Relaxed surfaces of TbNiSn (Pnma)

Miller indices refer to the conventional cell with roughly a = 7.2 Å, b = 4.5 Å, c = 7.7 Å. A slab's termination, or an adsorbate's site, needn't be the most stable one. Unless it was free, the lattice is the bulk crystal's, which may come from another functional.

A (101) slab (8 Ni, 8 Sn and 8 Tb atoms), relaxed in RPBE:
24
Lattice="4.5252 0 0 0 10.644 0 0 0 24.0073" pbc="T T F"
Sn 3.394 2.29 7.823
Tb 1.131 4.451 7.934
Tb 3.394 9.706 7.875
Ni 1.131 7.715 8.315
Sn 3.394 6.597 8.569
Ni 1.131 1.371 8.736
Ni 3.394 4.317 9.95
Sn 1.131 9.683 9.971
Sn 1.131 3.287 10.837
Ni 3.394 8.646 10.834
Tb 3.394 1.102 10.871
Tb 1.131 6.531 10.954
Tb 3.394 4.113 13.053
Tb 1.131 9.542 13.136
Ni 1.131 1.998 13.174
Sn 3.394 7.357 13.17
Sn 3.394 0.961 14.036
Ni 1.131 6.327 14.057
Ni 3.394 9.273 15.271
Sn 1.131 4.047 15.438
Ni 3.394 2.929 15.693
Tb 1.131 0.938 16.132
Tb 3.394 6.193 16.074
Sn 1.131 8.354 16.184

A (101) slab with C added as an adsorbate (1 C, 16 Ni, 16 Sn and 16 Tb atoms), relaxed in RPBE with the first 24 atoms held:
49
Lattice="9.0505 0 0 0 10.644 0 0 0 24.0073" pbc="T T F"
Sn 3.394 2.29 6.573
Sn 7.919 2.29 6.573
Tb 3.394 9.706 6.625
Tb 7.919 9.706 6.625
Tb 1.131 4.451 6.684
Tb 5.657 4.451 6.684
Ni 1.131 7.715 7.065
Ni 5.657 7.715 7.065
Sn 3.394 6.597 7.319
Sn 7.919 6.597 7.319
Ni 1.131 1.371 7.486
Ni 5.657 1.371 7.486
Ni 3.394 4.317 8.7
Ni 7.919 4.317 8.7
Sn 1.131 9.683 8.721
Sn 5.657 9.683 8.721
Tb 3.394 1.102 9.621
Tb 7.919 1.102 9.621
Sn 1.131 3.287 9.587
Sn 5.657 3.287 9.587
Ni 3.394 8.646 9.584
Ni 7.919 8.646 9.584
Tb 1.131 6.531 9.704
Tb 5.657 6.531 9.704
Tb 3.394 4.134 11.784
Tb 7.919 4.083 11.808
Ni 1.121 2.013 11.924
Ni 5.667 2.013 11.924
Sn 7.919 7.324 11.91
Sn 3.394 7.384 11.935
Tb 1.099 9.551 11.895
Tb 5.689 9.552 11.895
Sn 3.394 1.003 12.696
Sn 7.919 0.971 12.778
Ni 1.152 6.322 12.826
Ni 5.636 6.322 12.826
Ni 7.919 9.218 13.971
Sn 1.197 3.996 14.145
Sn 5.591 3.996 14.145
Ni 7.919 2.983 14.476
Ni 3.394 9.705 14.462
Ni 3.394 2.711 14.674
Tb 7.919 6.149 14.804
Tb 3.394 6.175 14.834
Sn 1.144 8.34 14.918
Sn 5.645 8.34 14.917
Tb 1.006 0.934 15.012
Tb 5.782 0.934 15.012
C 3.394 0.862 15.083

A (101) slab (16 Ni, 16 Sn and 16 Tb atoms), relaxed in RPBE with the first 24 atoms held:
48
Lattice="9.0505 0 0 0 10.644 0 0 0 24.0073" pbc="T T F"
Sn 3.394 2.29 6.573
Sn 7.919 2.29 6.573
Tb 3.394 9.706 6.625
Tb 7.919 9.706 6.625
Tb 1.131 4.451 6.684
Tb 5.657 4.451 6.684
Ni 1.131 7.715 7.065
Ni 5.657 7.715 7.065
Sn 3.394 6.597 7.319
Sn 7.919 6.597 7.319
Ni 1.131 1.371 7.486
Ni 5.657 1.371 7.486
Ni 3.394 4.317 8.7
Ni 7.919 4.317 8.7
Sn 1.131 9.683 8.721
Sn 5.657 9.683 8.721
Tb 3.394 1.102 9.621
Tb 7.919 1.102 9.621
Sn 1.131 3.287 9.587
Sn 5.657 3.287 9.587
Ni 3.394 8.646 9.584
Ni 7.919 8.646 9.584
Tb 1.131 6.531 9.704
Tb 5.657 6.531 9.704
Tb 3.394 4.112 11.807
Tb 7.919 4.111 11.808
Ni 1.13 2.007 11.933
Ni 5.658 2.007 11.933
Sn 3.394 7.36 11.917
Sn 7.919 7.358 11.916
Tb 1.13 9.545 11.885
Tb 5.658 9.545 11.885
Sn 3.394 0.959 12.783
Sn 7.919 0.959 12.786
Ni 1.132 6.334 12.808
Ni 5.656 6.334 12.808
Ni 3.394 9.271 14.003
Ni 7.919 9.272 14.011
Sn 1.132 4.056 14.191
Sn 5.656 4.056 14.191
Ni 3.394 2.924 14.436
Ni 7.919 2.927 14.435
Tb 3.394 6.194 14.827
Tb 7.919 6.197 14.825
Tb 1.132 0.951 14.882
Tb 5.655 0.951 14.882
Sn 1.134 8.358 14.93
Sn 5.654 8.358 14.93
